Relaxed structures from a DFT study of these cases:
- Nb (Im-3m)
- pseudomorphic Nb on Ir(110)

They can include metastable forms and reference structures, such as a clean host or a free molecule. Learned potentials proposed many of the starting structures, and made any amorphous part.

Whole layers (Ir11Nb, net moment 0.6 μB), relaxed in r2SCAN+rVV10 with the first 3 atoms held:
12
Lattice="2.7111 0 0 0 3.834 0 0 0 35.6" pbc="T T F"
Ir 0 0 2
Ir 1.355 1.917 3.355
Ir 0 0 4.711
Ir 1.355 1.917 6.075
Ir 0 0 7.391
Ir 1.355 1.917 8.762
Ir 0 0 10.11
Ir 1.355 1.917 11.462
Ir 0 0 12.843
Ir 1.355 1.917 14.211
Ir 0 0 15.599
Nb 1.355 1.917 16.913

Whole layers (Ir11Nb, net moment 0.5 μB), relaxed in PBEsol with the first 3 atoms held:
12
Lattice="2.7085 0 0 0 3.8304 0 0 0 35.5665" pbc="T T F"
Ir 0 0 1.998
Ir 1.354 1.915 3.352
Ir 0 0 4.707
Ir 1.354 1.915 6.064
Ir 0 0 7.383
Ir 1.354 1.915 8.751
Ir 0 0 10.098
Ir 1.354 1.915 11.449
Ir 0 0 12.826
Ir 1.354 1.915 14.196
Ir 0 0 15.573
Nb 1.354 1.915 16.884

Whole layers (Ir11Nb, net moment 0.5 μB), relaxed in rev-vdW-DF2 with the first 3 atoms held:
12
Lattice="2.7288 0 0 0 3.8591 0 0 0 35.8332" pbc="T T F"
Ir 0 0 2.013
Ir 1.364 1.93 3.377
Ir 0 0 4.742
Ir 1.364 1.93 6.112
Ir 0 0 7.439
Ir 1.364 1.93 8.818
Ir 0 0 10.174
Ir 1.364 1.93 11.537
Ir 0 0 12.923
Ir 1.364 1.93 14.304
Ir 0 0 15.701
Nb 1.364 1.93 17.006

Whole layers (Ir11Nb, net moment 0.7 μB), relaxed in RPBE with the first 3 atoms held:
12
Lattice="2.7481 0 0 0 3.8864 0 0 0 36.0866" pbc="T T F"
Ir 0 0 2.027
Ir 1.374 1.943 3.401
Ir 0 0 4.775
Ir 1.374 1.943 6.157
Ir 2.748 0 7.491
Ir 1.374 1.943 8.879
Ir 2.747 0 10.246
Ir 1.373 1.943 11.616
Ir 2.747 0 13.014
Ir 1.373 1.943 14.404
Ir 2.748 0 15.819
Nb 1.374 1.943 17.121

Whole layers (Ir11Nb2), relaxed in PBEsol with the first 3 atoms held:
13
Lattice="2.7085 0 0 0 3.8304 0 0 0 35.5665" pbc="T T F"
Ir 0 0 1.998
Ir 1.354 1.915 3.352
Ir 0 0 4.707
Ir 1.354 1.915 6.067
Ir 2.707 0 7.38
Ir 1.353 1.915 8.758
Ir 2.707 0 10.102
Ir 1.353 1.915 11.44
Ir 2.708 0 12.836
Ir 1.355 1.915 14.18
Ir 0.001 0 15.551
Nb 1.355 1.915 16.947
Nb 0.001 0 18.608

Whole layers (Ir11Nb2), relaxed in rev-vdW-DF2 with the first 3 atoms held:
13
Lattice="2.7288 0 0 0 3.8591 0 0 0 35.8332" pbc="T T F"
Ir 0 0 2.013
Ir 1.364 1.93 3.377
Ir 0 0 4.742
Ir 1.364 1.93 6.115
Ir 2.727 0 7.436
Ir 1.362 1.93 8.825
Ir 2.726 0 10.179
Ir 1.363 1.93 11.527
Ir 0 0 12.935
Ir 1.366 1.93 14.288
Ir 0.003 0 15.676
Nb 1.367 1.93 17.072
Nb 0.002 0 18.748

Whole layers (Ir11Nb2), relaxed in RPBE with the first 3 atoms held:
13
Lattice="2.7481 0 0 0 3.8864 0 0 0 36.0866" pbc="T T F"
Ir 0 0 2.027
Ir 1.374 1.943 3.401
Ir 0 0 4.775
Ir 1.373 1.943 6.16
Ir 2.747 0 7.487
Ir 1.372 1.943 8.887
Ir 2.746 0 10.25
Ir 1.373 1.943 11.607
Ir 2.748 0 13.027
Ir 1.375 1.943 14.389
Ir 0.002 0 15.786
Nb 1.376 1.943 17.195
Nb 0.001 0 18.893

Whole layers (Ir11Nb2, net moment 0.3 μB), relaxed in r2SCAN+rVV10 with the first 3 atoms held:
13
Lattice="2.7111 0 0 0 3.834 0 0 0 35.6" pbc="T T F"
Ir 0 0 2
Ir 1.355 1.917 3.355
Ir 0 0 4.711
Ir 1.356 1.917 6.077
Ir 0 0 7.388
Ir 1.355 1.917 8.77
Ir 0 0 10.114
Ir 1.355 1.917 11.454
Ir 0 0 12.854
Ir 1.356 1.917 14.199
Ir 0 0 15.567
Nb 1.356 1.917 16.978
Nb 0 0 18.69

Whole layers (Ir11Nb2, net moment 1.6 μB), relaxed in r2SCAN+rVV10 with the first 3 atoms held:
13
Lattice="2.7111 0 0 0 3.834 0 0 0 35.6" pbc="T T F"
Ir 0 0 2
Ir 1.355 1.917 3.355
Ir 0 0 4.711
Ir 1.355 1.917 6.077
Ir 0 0 7.389
Ir 1.355 1.917 8.767
Ir 0 0 10.119
Ir 1.355 1.917 11.452
Ir 0 0 12.854
Ir 1.355 1.917 14.183
Ir 0 0 15.572
Nb 1.355 1.917 16.938
Nb 1.355 0 18.868

Whole layers (Ir11Nb2, net moment 0.5 μB), relaxed in r2SCAN+rVV10 with the first 3 atoms held:
13
Lattice="2.7111 0 0 0 3.834 0 0 0 35.6" pbc="T T F"
Ir 0 0 2
Ir 1.355 1.917 3.355
Ir 0 0 4.711
Ir 1.355 1.917 6.076
Ir 0 0 7.391
Ir 1.355 1.917 8.771
Ir 0 0 10.111
Ir 1.355 1.917 11.467
Ir 0 0 12.825
Ir 1.355 1.917 14.212
Ir 0 0 15.489
Nb 0 1.917 17.206
Nb 1.355 0 18.901

Whole layers (Ir11Nb2, net moment 0.4 μB), relaxed in r2SCAN+rVV10 with the first 3 atoms held:
13
Lattice="2.7111 0 0 0 3.834 0 0 0 35.6" pbc="T T F"
Ir 0 0 2
Ir 1.355 1.917 3.355
Ir 0 0 4.711
Ir 1.355 1.917 6.075
Ir 0 0 7.39
Ir 1.355 1.917 8.772
Ir 0 0 10.108
Ir 1.355 1.917 11.465
Ir 0 0 12.838
Ir 1.355 1.917 14.205
Ir 0 0 15.502
Nb 0 1.917 17.147
Nb 0 0 19.009

Whole layers (Ir11Nb3), relaxed in PBEsol with the first 3 atoms held:
14
Lattice="2.7085 0 0 0 3.8304 0 0 0 35.5665" pbc="T T F"
Ir 0 0 1.998
Ir 1.354 1.915 3.352
Ir 0 0 4.707
Ir 1.355 1.915 6.067
Ir 0.002 0 7.382
Ir 1.357 1.915 8.757
Ir 0.003 0 10.102
Ir 1.357 1.915 11.443
Ir 0.002 0 12.833
Ir 1.356 1.915 14.182
Ir 0.001 0 15.572
Nb 1.355 1.915 16.935
Nb 0.001 0 18.667
Nb 1.354 1.915 20.263

Whole layers (Ir11Nb3), relaxed in PBEsol with the first 3 atoms held:
14
Lattice="2.7085 0 0 0 3.8304 0 0 0 35.5665" pbc="T T F"
Ir 0 0 1.998
Ir 1.354 1.915 3.352
Ir 0 0 4.707
Ir 1.355 1.915 6.067
Ir 0.001 0 7.382
Ir 1.355 1.915 8.756
Ir 0 0 10.102
Ir 1.357 1.915 11.443
Ir 0.001 0 12.831
Ir 1.356 1.915 14.182
Ir 2.708 3.83 15.566
Nb 1.357 1.915 16.938
Nb 0.196 3.83 18.649
Nb 1.804 1.915 20.222

Whole layers (Ir11Nb3), relaxed in rev-vdW-DF2 with the first 3 atoms held:
14
Lattice="2.7288 0 0 0 3.8591 0 0 0 35.8332" pbc="T T F"
Ir 0 0 2.013
Ir 1.364 1.93 3.377
Ir 0 0 4.742
Ir 1.365 1.93 6.114
Ir 0.001 0 7.437
Ir 1.365 1.93 8.823
Ir 0.001 0 10.177
Ir 1.366 1.93 11.527
Ir 0.002 0 12.93
Ir 1.366 1.93 14.287
Ir 0.002 0 15.697
Nb 1.366 1.93 17.056
Nb 0.002 0 18.8
Nb 1.366 1.93 20.405

Whole layers (Ir11Nb3), relaxed in rev-vdW-DF2 with the first 3 atoms held:
14
Lattice="2.7288 0 0 0 3.8591 0 0 0 35.8332" pbc="T T F"
Ir 0 0 2.013
Ir 1.364 1.93 3.377
Ir 0 0 4.742
Ir 1.365 1.93 6.114
Ir 0.001 0 7.438
Ir 1.365 1.93 8.823
Ir 0 0 10.178
Ir 1.368 1.93 11.528
Ir 0.001 0 12.929
Ir 1.366 1.93 14.288
Ir 2.728 0 15.692
Nb 1.367 1.93 17.061
Nb 0.198 0 18.783
Nb 1.822 1.93 20.366

Whole layers (Ir11Nb3, net moment 0.2 μB), relaxed in RPBE with the first 3 atoms held:
14
Lattice="2.7481 0 0 0 3.8864 0 0 0 36.0866" pbc="T T F"
Ir 0 0 2.027
Ir 1.374 1.943 3.401
Ir 0 0 4.775
Ir 1.375 1.943 6.159
Ir 0.002 0 7.488
Ir 1.376 1.943 8.885
Ir 0.002 0 10.249
Ir 1.376 1.943 11.608
Ir 0.002 0 13.022
Ir 1.376 1.943 14.388
Ir 0.002 0 15.807
Nb 1.376 1.943 17.18
Nb 0.003 0 18.95
Nb 1.377 1.943 20.571

Whole layers (Ir11Nb3, net moment 0.5 μB), relaxed in r2SCAN+rVV10 with the first 3 atoms held:
14
Lattice="2.7111 0 0 0 3.834 0 0 0 35.6" pbc="T T F"
Ir 0 0 2
Ir 1.355 1.917 3.355
Ir 0 0 4.711
Ir 1.355 1.917 6.077
Ir 0 0 7.388
Ir 1.355 1.917 8.767
Ir 0 0 10.112
Ir 1.356 1.917 11.454
Ir 0 0 12.849
Ir 1.356 1.917 14.197
Ir 0 0 15.586
Nb 1.355 1.917 16.963
Nb 0 0 18.72
Nb 1.356 1.917 20.355

Whole layers (Ir11Nb3, net moment 0.6 μB), relaxed in r2SCAN+rVV10 with the first 3 atoms held:
14
Lattice="2.7111 0 0 0 3.834 0 0 0 35.6" pbc="T T F"
Ir 0 0 2
Ir 1.355 1.917 3.355
Ir 0 0 4.711
Ir 1.355 1.917 6.077
Ir 0 0 7.389
Ir 1.355 1.917 8.768
Ir 2.71 0 10.113
Ir 1.357 1.917 11.455
Ir 0 0 12.85
Ir 1.356 1.917 14.198
Ir 2.707 0 15.583
Nb 1.357 1.917 16.967
Nb 0.162 0 18.711
Nb 1.71 1.917 20.336

Whole layers (Ir11Nb3, net moment 0.6 μB), relaxed in r2SCAN+rVV10 with the first 3 atoms held:
14
Lattice="2.7111 0 0 0 3.834 0 0 0 35.6" pbc="T T F"
Ir 0 0 2
Ir 1.355 1.917 3.355
Ir 0 0 4.711
Ir 1.355 1.917 6.076
Ir 0 0 7.39
Ir 1.355 1.917 8.766
Ir 0 0 10.117
Ir 1.355 1.917 11.452
Ir 0 0 12.854
Ir 1.355 1.917 14.188
Ir 0 0 15.572
Nb 1.355 1.917 16.938
Nb 1.355 0 18.786
Nb 1.355 1.917 20.576

Whole layers (Ir11Nb3, net moment 0.6 μB), relaxed in r2SCAN+rVV10 with the first 3 atoms held:
14
Lattice="2.7111 0 0 0 3.834 0 0 0 35.6" pbc="T T F"
Ir 0 0 2
Ir 1.355 1.917 3.355
Ir 0 0 4.711
Ir 1.355 1.917 6.077
Ir 2.711 0 7.389
Ir 1.355 1.917 8.768
Ir 0.001 0 10.113
Ir 1.354 1.917 11.454
Ir 2.711 0 12.848
Ir 1.355 1.917 14.197
Ir 0.003 0 15.582
Nb 1.354 1.917 16.967
Nb 2.55 0 18.711
Nb 1.003 1.917 20.336

Whole layers (Ir11Nb3, net moment 1.1 μB), relaxed in r2SCAN+rVV10 with the first 3 atoms held:
14
Lattice="2.7111 0 0 0 3.834 0 0 0 35.6" pbc="T T F"
Ir 0 0 2
Ir 1.355 1.917 3.355
Ir 0 0 4.711
Ir 1.355 1.917 6.076
Ir 0 0 7.392
Ir 1.355 1.917 8.772
Ir 0 0 10.11
Ir 1.355 1.917 11.468
Ir 0 0 12.838
Ir 1.355 1.917 14.203
Ir 0 0 15.51
Nb 0 1.917 17.136
Nb 1.355 0 18.685
Nb 1.355 1.917 20.508

Whole layers (Ir11Nb3, net moment 0.2 μB), relaxed in r2SCAN+rVV10 with the first 3 atoms held:
14
Lattice="2.7111 0 0 0 3.834 0 0 0 35.6" pbc="T T F"
Ir 0 0 2
Ir 1.355 1.917 3.355
Ir 0 0 4.711
Ir 1.355 1.917 6.075
Ir 0 0 7.393
Ir 1.355 1.917 8.773
Ir 0 0 10.108
Ir 1.355 1.917 11.472
Ir 0 0 12.829
Ir 1.355 1.917 14.202
Ir 0 0 15.519
Nb 0 1.917 17.158
Nb 0 0 19.075
Nb 1.355 1.917 20.652

Whole layers (Ir11Nb3, net moment 1.2 μB), relaxed in r2SCAN+rVV10 with the first 3 atoms held:
14
Lattice="2.7111 0 0 0 3.834 0 0 0 35.6" pbc="T T F"
Ir 0 0 2
Ir 1.355 1.917 3.355
Ir 0 0 4.711
Ir 1.355 1.917 6.073
Ir 0 0 7.394
Ir 1.355 1.917 8.771
Ir 0 0 10.108
Ir 1.355 1.917 11.471
Ir 0 0 12.825
Ir 1.355 1.917 14.206
Ir 0 0 15.512
Nb 0 1.917 17.174
Nb 0 0 19.079
Nb 0 1.917 20.909

Whole layers (Ir11Nb), relaxed in r2SCAN+rVV10 with the first 3 atoms held:
12
Lattice="2.7111 0 0 0 3.834 0 0 0 35.6" pbc="T T F"
Ir 0 0 2
Ir 1.355 1.917 3.355
Ir 0 0 4.711
Ir 1.355 1.917 6.066
Ir 0 0 7.397
Ir 1.355 1.917 8.759
Ir 0 0 10.103
Ir 1.355 1.917 11.499
Ir 0 0 12.846
Ir 1.355 1.917 14.179
Nb 0 0 15.654
Ir 1.355 1.917 16.947

Whole layers (Ir11Nb), relaxed in PBEsol with the first 3 atoms held:
12
Lattice="2.7085 0 0 0 3.8304 0 0 0 35.5665" pbc="T T F"
Ir 0 0 1.998
Ir 1.354 1.915 3.352
Ir 0 0 4.707
Ir 1.354 1.915 6.057
Ir 0 0 7.388
Ir 1.354 1.915 8.75
Ir 0 0 10.091
Ir 1.354 1.915 11.483
Ir 0 0 12.831
Ir 1.354 1.915 14.161
Nb 0 0 15.63
Ir 1.354 1.915 16.907

Whole layers (Ir11Nb), relaxed in rev-vdW-DF2 with the first 3 atoms held:
12
Lattice="2.7288 0 0 0 3.8591 0 0 0 35.8332" pbc="T T F"
Ir 0 0 2.013
Ir 1.364 1.93 3.377
Ir 0 0 4.742
Ir 1.364 1.93 6.105
Ir 0 0 7.444
Ir 1.364 1.93 8.818
Ir 0 0 10.167
Ir 1.364 1.93 11.571
Ir 0 0 12.93
Ir 1.364 1.93 14.269
Nb 0 0 15.743
Ir 1.364 1.93 17.04

Whole layers (Ir11Nb), relaxed in RPBE with the first 3 atoms held:
12
Lattice="2.7481 0 0 0 3.8864 0 0 0 36.0866" pbc="T T F"
Ir 0 0 2.027
Ir 1.374 1.943 3.401
Ir 0 0 4.775
Ir 1.374 1.943 6.149
Ir 0 0 7.495
Ir 1.374 1.943 8.88
Ir 0 0 10.238
Ir 1.374 1.943 11.654
Ir 0 0 13.021
Ir 1.374 1.943 14.37
Nb 0 0 15.857
Ir 1.374 1.943 17.163
